Relaxed structures: Cmcm NiB(010) on P-31m Ta2N(11-2-1)

12 cells of NiB(010) on 2 of Ta2N(11-2-1), with [001] along [1-100]; the film is strained by +3.0% and −4.0% in the plane and +1.1% along its normal. The learned potential PET-MAD placed the film on the substrate, for up to three pairs of terminations. DFT then relaxed up to 6 Å on each side of the interface, with the rest of the substrate held and the rest of the film rigid, and the same atoms of each slab alone.

The interface (72 B, 30 N, 72 Ni and 60 Ta atoms), relaxed in r2SCAN+rVV10:
234
Lattice="5.7912 7.076 0 -8.6459 7.076 0 0 0 35.84" pbc="T T F"
N -8.105 6.639 7.099
N -0.886 6.639 7.099
Ta -0.874 0.719 7.91
N -1.111 2.861 7.889
N -4.446 7.608 7.89
N 2.772 7.608 7.89
Ta -2.301 7.795 7.91
N -2.539 9.937 7.889
Ta 0.98 3.062 8.034
Ta -4.233 5.516 8.04
Ta 2.986 5.516 8.04
Ta -0.448 10.138 8.034
Ta -1.321 5.008 8.185
Ta -6.593 7.394 8.187
Ta 0.626 7.394 8.187
Ta -2.748 12.085 8.185
Ta -3.207 2.632 8.331
Ta -4.634 9.708 8.331
N -4.729 3.873 9.237
N 2.489 3.873 9.237
Ta -6.257 5.123 10.134
Ta 0.961 5.123 10.134
Ta -0.989 2.77 10.199
Ta -4.336 7.503 10.201
Ta 2.882 7.503 10.201
Ta -2.417 9.846 10.199
N -1.17 4.912 10.35
N -2.597 11.988 10.35
N -6.47 7.255 10.35
N 0.749 7.255 10.35
Ta -8.615 7.052 10.544
Ta -1.396 7.052 10.544
Ta -3.284 4.662 10.553
Ta -6.651 9.376 10.553
Ta 0.567 9.376 10.553
Ta -4.711 11.738 10.553
N -1.426 1.172 11.546
N -2.853 8.248 11.546
Ta -2.898 2.372 12.516
Ta -0.968 4.73 12.515
Ta -6.256 7.089 12.515
Ta 0.963 7.089 12.515
Ta -4.325 9.448 12.516
Ta -2.395 11.806 12.515
N -3.101 4.509 12.707
N -6.457 9.224 12.744
N 0.759 9.225 12.706
N -4.527 11.583 12.745
Ta -5.23 4.281 12.831
Ta 0.048 1.925 12.905
Ta 1.987 4.282 12.88
Ta -3.298 6.646 12.869
Ta 3.914 6.649 12.904
Ta -1.375 8.997 12.871
N -6.722 5.502 13.806
N 0.518 5.485 13.861
Ta -2.867 4.329 14.833
Ta -0.96 6.693 14.813
Ta 0.981 9.032 14.833
Ta -8.183 6.699 14.888
Ta -6.272 9.058 14.915
Ta -4.328 11.434 14.915
N -3.074 6.491 15.015
N -1.179 8.806 15.016
N 0.246 1.73 15.12
Ta -5.229 6.261 15.104
N 4.145 6.493 15.119
Ta -1.38 10.965 15.104
Ta -1.881 1.538 15.248
Ta 0.054 3.895 15.215
Ta 1.984 6.253 15.215
Ta -3.326 8.63 15.211
N -3.366 2.755 16.211
N -4.851 9.879 16.28
Ta -4.897 4.008 17.052
Ta -2.982 6.263 17.142
Ta -0.938 8.761 17.143
N -5.054 6.088 17.17
N -1.176 10.827 17.17
Ta 0.417 1.644 17.344
Ta 2.325 4.005 17.341
Ta 4.262 6.341 17.344
N 0.185 3.817 17.352
Ta -7.152 5.854 17.437
N 2.086 6.14 17.353
Ta -1.923 3.606 17.536
Ta -0.035 5.937 17.541
Ta -5.236 8.149 17.488
Ta 1.876 8.247 17.536
Ta -3.232 10.598 17.488
Ni -1.771 1.449 19.323
Ni -3.963 3.242 19.433
Ni 0.169 3.807 19.427
Ni 2.091 6.157 19.427
Ni -6.495 9.276 19.431
Ni -4.587 11.608 19.431
Ni -2.677 14.005 19.375
Ni -2.018 5.599 19.486
Ni -3.988 7.314 19.547
Ni -0.098 7.945 19.485
Ni -2.168 9.538 19.547
B -4.314 9.437 19.553
Ni -0.205 11.982 19.58
B -6.265 7.084 19.656
B -2.393 11.815 19.657
B -1.898 3.501 19.932
B 1.983 8.243 19.932
B 0.205 1.794 20.004
B 2.141 4.155 20.025
B -4.022 5.276 20.014
B 0.037 5.876 19.964
B 4.072 6.519 20.004
B -0.177 9.973 20.014
B -2.066 7.597 20.055
B -5.27 8.256 20.807
B -3.346 10.608 20.808
B -1.43 12.984 20.793
B 1.188 2.96 21.039
B -0.909 4.671 20.994
B 3.123 5.324 21.039
B 1.031 7.041 20.994
B 5.05 7.681 21.016
B 2.949 9.401 20.96
B 0.805 11.155 21.049
B -3.054 6.432 21.071
B -1.12 8.796 21.071
Ni -7.265 7.9 21.487
Ni -5.327 10.266 21.496
Ni -3.391 12.634 21.487
Ni -0.852 2.637 21.601
Ni -2.947 4.37 21.588
Ni 1.092 5.013 21.623
Ni -5.174 6.216 21.55
Ni -0.998 6.722 21.611
Ni 3.035 7.388 21.601
Ni -3.25 8.566 21.566
Ni 0.923 9.099 21.588
Ni -1.327 10.917 21.55
Ni -5.26 8.245 23.046
Ni -3.333 10.6 23.046
Ni 1.235 2.906 23.073
Ni -0.928 4.68 23.097
Ni 3.185 5.289 23.073
Ni -3.095 6.466 23.082
Ni 1.018 7.058 23.097
Ni 5.109 7.633 23.07
Ni -1.161 8.829 23.082
Ni 2.935 9.412 23.1
Ni 0.764 11.188 23.075
Ni -1.396 12.957 23.05
B -5.149 6.183 23.639
B -7.283 7.927 23.629
B -3.218 8.54 23.644
B -5.357 10.29 23.626
B -1.29 10.899 23.639
B -3.421 12.645 23.629
B -0.81 2.626 23.672
B -2.979 4.404 23.664
B 1.123 4.986 23.675
B -1.042 6.759 23.67
B 3.054 7.348 23.672
B 0.883 9.123 23.664
B 0.154 3.81 24.657
B -2.008 5.579 24.657
B 2.084 6.169 24.657
B -4.169 7.348 24.657
B -0.077 7.938 24.657
B 4.014 8.528 24.657
B -6.331 9.117 24.657
B -2.239 9.707 24.657
B 1.853 10.297 24.657
B -4.4 11.476 24.657
B -0.308 12.066 24.657
B -2.47 13.835 24.657
Ni 0.264 1.745 25.23
Ni -1.898 3.514 25.23
Ni 2.194 4.104 25.23
Ni -4.059 5.283 25.23
Ni 0.033 5.873 25.23
Ni 4.124 6.463 25.23
Ni -6.221 7.052 25.23
Ni -2.129 7.642 25.23
Ni 1.963 8.232 25.23
Ni -4.29 9.411 25.23
Ni -0.199 10.001 25.23
Ni -2.36 11.77 25.23
Ni 0.148 3.808 26.725
Ni -2.014 5.577 26.725
Ni 2.078 6.167 26.725
Ni -4.175 7.346 26.725
Ni -0.083 7.936 26.725
Ni 4.008 8.525 26.725
Ni -6.337 9.115 26.725
Ni -2.245 9.705 26.725
Ni 1.847 10.294 26.725
Ni -4.407 11.474 26.725
Ni -0.315 12.063 26.725
Ni -2.476 13.832 26.725
B 0.269 1.746 27.341
B -1.893 3.515 27.341
B 2.199 4.105 27.341
B -4.054 5.284 27.341
B 0.038 5.874 27.341
B 4.13 6.464 27.341
B -6.215 7.053 27.341
B -2.124 7.643 27.341
B 1.968 8.233 27.341
B -4.285 9.412 27.341
B -0.193 10.002 27.341
B -2.355 11.771 27.341
B 1.234 2.926 28.369
B -0.928 4.695 28.369
B 3.164 5.285 28.369
B -3.09 6.464 28.369
B 1.002 7.054 28.369
B 5.094 7.644 28.369
B -5.251 8.233 28.369
B -1.159 8.823 28.369
B 2.933 9.412 28.369
B -3.321 10.592 28.369
B 0.771 11.181 28.369
B -1.39 12.95 28.369
Ni -0.811 2.63 28.8
Ni -2.973 4.399 28.8
Ni 1.119 4.989 28.8
Ni -5.134 6.168 28.8
Ni -1.042 6.758 28.8
Ni 3.05 7.347 28.8
Ni -7.296 7.937 28.8
Ni -3.204 8.527 28.8
Ni 0.888 9.116 28.8
Ni -5.365 10.296 28.8
Ni -1.273 10.885 28.8
Ni -3.435 12.654 28.8

The strained slab of Cmcm NiB(010) alone (72 B and 72 Ni atoms), relaxed in r2SCAN+rVV10:
144
Lattice="5.7912 7.076 0 -8.6459 7.076 0 0 0 22.4" pbc="T T F"
Ni 0.196 3.774 6.563
Ni -1.966 5.543 6.563
Ni 2.126 6.133 6.563
Ni -4.127 7.312 6.563
Ni -0.035 7.902 6.563
Ni 4.057 8.491 6.563
Ni -6.289 9.081 6.563
Ni -2.197 9.671 6.563
Ni 1.895 10.26 6.563
Ni -4.358 11.44 6.563
Ni -0.266 12.029 6.563
Ni -2.428 13.798 6.563
B 0.311 1.71 6.971
B -1.85 3.479 6.971
B 2.241 4.069 6.971
B -4.012 5.248 6.971
B 0.08 5.838 6.971
B 4.172 6.428 6.971
B -6.173 7.017 6.971
B -2.081 7.607 6.971
B 2.01 8.197 6.971
B -4.243 9.376 6.971
B -0.151 9.966 6.971
B -2.312 11.735 6.971
B 1.276 2.889 8.011
B -0.885 4.659 8.011
B 3.207 5.248 8.011
B -3.047 6.427 8.011
B 1.045 7.017 8.011
B 5.137 7.607 8.011
B -5.208 8.196 8.011
B -1.116 8.786 8.011
B 2.975 9.376 8.011
B -3.278 10.555 8.011
B 0.814 11.145 8.011
B -1.347 12.914 8.011
Ni -0.77 2.595 8.634
Ni -2.932 4.364 8.634
Ni 1.16 4.953 8.634
Ni -5.093 6.133 8.634
Ni -1.001 6.722 8.634
Ni 3.091 7.312 8.634
Ni -7.254 7.902 8.634
Ni -3.163 8.491 8.634
Ni 0.929 9.081 8.634
Ni -5.324 10.26 8.634
Ni -1.232 10.85 8.634
Ni -3.394 12.619 8.634
Ni 1.276 2.889 10.119
Ni -0.885 4.659 10.119
Ni 3.207 5.248 10.119
Ni -3.047 6.427 10.119
Ni 1.045 7.017 10.119
Ni 5.137 7.607 10.119
Ni -5.208 8.196 10.119
Ni -1.116 8.786 10.119
Ni 2.975 9.376 10.119
Ni -3.278 10.555 10.119
Ni 0.814 11.145 10.119
Ni -1.347 12.914 10.119
B -0.771 2.595 10.698
B -2.932 4.364 10.698
B 1.159 4.954 10.698
B -5.094 6.133 10.698
B -1.002 6.723 10.698
B 3.09 7.312 10.698
B -7.255 7.902 10.698
B -3.163 8.492 10.698
B 0.928 9.081 10.698
B -5.325 10.26 10.698
B -1.233 10.85 10.698
B -3.394 12.619 10.698
B 0.195 3.773 11.699
B -1.966 5.542 11.699
B 2.126 6.132 11.699
B -4.128 7.311 11.699
B -0.036 7.901 11.699
B 4.056 8.49 11.699
B -6.289 9.08 11.699
B -2.197 9.67 11.699
B 1.895 10.259 11.699
B -4.359 11.439 11.699
B -0.267 12.028 11.699
B -2.428 13.797 11.699
Ni 0.305 1.708 12.272
Ni -1.856 3.477 12.272
Ni 2.236 4.067 12.272
Ni -4.018 5.246 12.272
Ni 0.074 5.836 12.272
Ni 4.166 6.425 12.272
Ni -6.179 7.015 12.272
Ni -2.087 7.605 12.272
Ni 2.005 8.194 12.272
Ni -4.249 9.374 12.272
Ni -0.157 9.963 12.272
Ni -2.318 11.732 12.272
Ni 0.189 3.771 13.767
Ni -1.972 5.54 13.767
Ni 2.12 6.129 13.767
Ni -4.134 7.309 13.767
Ni -0.042 7.898 13.767
Ni 4.05 8.488 13.767
Ni -6.295 9.078 13.767
Ni -2.203 9.667 13.767
Ni 1.889 10.257 13.767
Ni -4.365 11.436 13.767
Ni -0.273 12.026 13.767
Ni -2.434 13.795 13.767
B 0.311 1.709 14.383
B -1.851 3.478 14.383
B 2.241 4.068 14.383
B -4.012 5.247 14.383
B 0.08 5.837 14.383
B 4.171 6.426 14.383
B -6.174 7.016 14.383
B -2.082 7.606 14.383
B 2.01 8.195 14.383
B -4.243 9.375 14.383
B -0.151 9.964 14.383
B -2.313 11.733 14.383
B 1.275 2.889 15.412
B -0.886 4.658 15.412
B 3.206 5.247 15.412
B -3.048 6.427 15.412
B 1.044 7.016 15.412
B 5.136 7.606 15.412
B -5.209 8.196 15.412
B -1.117 8.785 15.412
B 2.975 9.375 15.412
B -3.279 10.555 15.412
B 0.813 11.144 15.412
B -1.348 12.913 15.412
Ni -0.769 2.593 15.842
Ni -2.931 4.362 15.842
Ni 1.161 4.951 15.842
Ni -5.092 6.131 15.842
Ni -1.001 6.72 15.842
Ni 3.091 7.31 15.842
Ni -7.254 7.9 15.842
Ni -3.162 8.489 15.842
Ni 0.93 9.079 15.842
Ni -5.324 10.258 15.842
Ni -1.232 10.848 15.842
Ni -3.393 12.617 15.842

The interface (72 B, 30 N, 72 Ni and 60 Ta atoms), relaxed in r2SCAN+rVV10:
234
Lattice="5.7912 7.076 0 -8.6459 7.076 0 0 0 34.56" pbc="T T F"
N -1.072 2.866 6.825
N -4.441 7.57 6.83
N 2.778 7.57 6.83
N -2.499 9.942 6.825
Ta 1.016 3.058 6.873
Ta -4.219 5.482 6.876
Ta 2.999 5.482 6.876
Ta -0.412 10.134 6.873
Ta -0.888 0.732 6.973
Ta -2.315 7.808 6.973
Ta -3.192 2.621 7.248
Ta -1.367 5.004 7.171
Ta -6.594 7.435 7.172
Ta 0.624 7.435 7.172
Ta -4.619 9.697 7.248
Ta -2.794 12.08 7.171
N -4.725 3.872 8.135
N 2.494 3.872 8.135
Ta -0.971 2.764 9.119
Ta -6.231 5.1 9.086
Ta 0.988 5.1 9.086
Ta -4.327 7.484 9.124
Ta 2.892 7.484 9.124
Ta -2.398 9.84 9.119
N -1.156 4.911 9.257
N -6.465 7.241 9.258
N 0.753 7.241 9.258
N -2.584 11.987 9.257
Ta -3.293 4.654 9.483
Ta -8.604 7.043 9.487
Ta -1.385 7.043 9.487
Ta -6.643 9.387 9.481
Ta 0.576 9.387 9.481
Ta -4.721 11.73 9.483
N -1.425 1.171 10.467
N -2.853 8.247 10.467
Ta -2.898 2.372 11.435
Ta -0.968 4.73 11.435
Ta -6.256 7.089 11.435
Ta 0.963 7.089 11.435
Ta -4.325 9.448 11.435
Ta -2.395 11.806 11.435
N -3.106 4.511 11.62
N -6.464 9.229 11.62
N 0.755 9.229 11.62
N -4.534 11.587 11.62
Ta 0.043 1.934 11.806
Ta -5.245 4.293 11.806
Ta 1.974 4.292 11.806
Ta -3.314 6.651 11.806
Ta 3.904 6.651 11.806
Ta -1.384 9.01 11.806
N 0.485 5.511 12.728
N -6.709 5.491 12.81
Ta -0.998 6.725 13.734
Ta -2.925 4.394 13.818
Ta -8.178 6.693 13.783
Ta -6.218 9.041 13.764
Ta 0.905 9.075 13.818
Ta -4.301 11.383 13.764
N 0.265 1.748 13.936
N -3.13 6.499 13.909
N 4.13 6.47 13.936
N -1.199 8.86 13.909
Ta 0.016 3.902 14.039
Ta 1.97 6.289 14.039
Ta -1.902 1.556 14.104
Ta -5.229 6.229 14.192
Ta -3.301 8.61 14.191
Ta -1.348 10.97 14.192
N -3.429 2.807 15.146
N -4.771 9.813 15.188
N -1.457 7.1 15.763
Ta 2.353 3.983 15.994
Ta 0.475 1.663 16.06
N 0.288 3.729 16.093
N 2.192 6.056 16.093
Ta 4.255 6.282 16.06
Ta -4.891 4.003 16.273
Ta -1.802 3.462 16.401
Ta 0.061 5.858 16.352
N -5.112 6.116 16.386
Ta 2.041 8.158 16.401
N -1.215 10.878 16.386
Ta -5.339 8.222 16.531
Ta -3.324 10.684 16.53
Ta -7.282 5.96 16.615
Ta -2.994 6.259 16.723
Ta -0.936 8.773 16.723
N -0.317 0.26 17.391
B -1.512 1.238 17.403
B -1.276 4.951 18.019
B 0.686 7.348 18.019
B -2.741 2.244 18.179
Ni -3.229 8.551 18.439
Ni -5.453 10.371 18.479
Ni -3.095 4.246 18.639
Ni -5.199 6.217 18.576
Ni -7.294 7.94 18.577
Ni 1.018 9.271 18.639
Ni -1.33 10.944 18.575
Ni -3.434 12.657 18.577
Ni 0.951 5.13 18.726
Ni -1.057 6.773 18.737
Ni -0.915 2.912 18.779
Ni 2.756 7.397 18.779
B -5.299 8.304 19.03
B -3.396 10.629 19.03
B 1.138 3.004 19.141
B 3.072 5.367 19.141
B -7.226 5.914 19.149
B -3.106 6.448 19.098
B -1.143 8.846 19.099
B -5.088 4.165 19.162
B 0.201 1.808 20.114
B 2.131 4.164 20.087
B -4.096 5.335 20.137
B 4.058 6.522 20.114
B -6.271 7.105 20.145
B -2.182 7.694 20.129
B -4.338 9.459 20.06
B -0.248 10.037 20.137
B -2.413 11.819 20.145
B -1.988 3.554 20.249
B 1.915 8.322 20.249
B -0.019 5.923 20.252
Ni -1.79 1.465 20.712
Ni -6.156 5.039 20.735
Ni -2.043 5.598 20.743
Ni -8.36 6.842 20.686
Ni -4.217 7.429 20.684
Ni -0.1 7.972 20.743
Ni -6.371 9.181 20.688
Ni -2.324 9.741 20.684
Ni -4.468 11.506 20.688
Ni -3.996 3.271 20.774
Ni 0.081 3.897 20.78
Ni 1.988 6.227 20.78
Ni 0.23 1.794 22.22
Ni -1.955 3.549 22.247
Ni 2.154 4.146 22.226
Ni -4.117 5.363 22.231
Ni 4.078 6.496 22.22
Ni -6.266 7.116 22.215
Ni -2.196 7.705 22.234
Ni 1.925 8.291 22.247
Ni -4.34 9.461 22.22
Ni -0.28 10.051 22.231
Ni -2.423 11.812 22.215
Ni -0.029 5.931 22.261
B -1.819 1.488 22.797
B -4.005 3.277 22.818
B 0.098 3.86 22.821
B -6.166 5.046 22.81
B -2.07 5.63 22.809
B 2.026 6.217 22.821
B -8.325 6.813 22.791
B -4.232 7.404 22.803
B -0.138 7.991 22.81
B -6.387 9.172 22.8
B -2.304 9.76 22.803
B -4.464 11.523 22.8
B -0.871 2.681 23.812
B -3.032 4.45 23.812
B 1.06 5.04 23.812
B -5.194 6.219 23.812
B -1.102 6.809 23.812
B 2.99 7.398 23.812
B -7.355 7.988 23.812
B -3.263 8.578 23.812
B 0.829 9.168 23.812
B -5.425 10.347 23.812
B -1.333 10.936 23.812
B -3.494 12.706 23.812
Ni 1.17 2.975 24.385
Ni -0.992 4.744 24.385
Ni 3.1 5.333 24.385
Ni -3.153 6.513 24.385
Ni 0.939 7.102 24.385
Ni 5.03 7.692 24.385
Ni -5.315 8.282 24.385
Ni -1.223 8.871 24.385
Ni 2.869 9.461 24.385
Ni -3.384 10.64 24.385
Ni 0.708 11.23 24.385
Ni -1.454 12.999 24.385
Ni -0.877 2.679 25.88
Ni -3.038 4.448 25.88
Ni 1.054 5.037 25.88
Ni -5.2 6.217 25.88
Ni -1.108 6.806 25.88
Ni 2.984 7.396 25.88
Ni -7.361 7.986 25.88
Ni -3.269 8.575 25.88
Ni 0.823 9.165 25.88
Ni -5.431 10.345 25.88
Ni -1.339 10.934 25.88
Ni -3.5 12.703 25.88
B -2.917 2.386 26.496
B 1.175 2.976 26.496
B -0.987 4.745 26.496
B 3.105 5.335 26.496
B -3.148 6.514 26.496
B 0.944 7.103 26.496
B 5.036 7.693 26.496
B -5.309 8.283 26.496
B -1.218 8.873 26.496
B -3.379 10.642 26.496
B 0.713 11.231 26.496
B -1.449 13 26.496
B 0.209 1.797 27.524
B -1.952 3.566 27.524
B 2.14 4.155 27.524
B -4.114 5.335 27.524
B -0.022 5.925 27.524
B 4.07 6.514 27.524
B -6.275 7.104 27.524
B -2.183 7.694 27.524
B 1.908 8.283 27.524
B -4.345 9.463 27.524
B -0.253 10.052 27.524
B -2.414 11.821 27.524
Ni 0.095 3.859 27.955
Ni -2.067 5.628 27.955
Ni 2.025 6.218 27.955
Ni -4.228 7.397 27.955
Ni -0.136 7.987 27.955
Ni 3.956 8.577 27.955
Ni -6.39 9.166 27.955
Ni -2.298 9.756 27.955
Ni 1.794 10.346 27.955
Ni -4.459 11.525 27.955
Ni -0.367 12.115 27.955
Ni -2.529 13.884 27.955
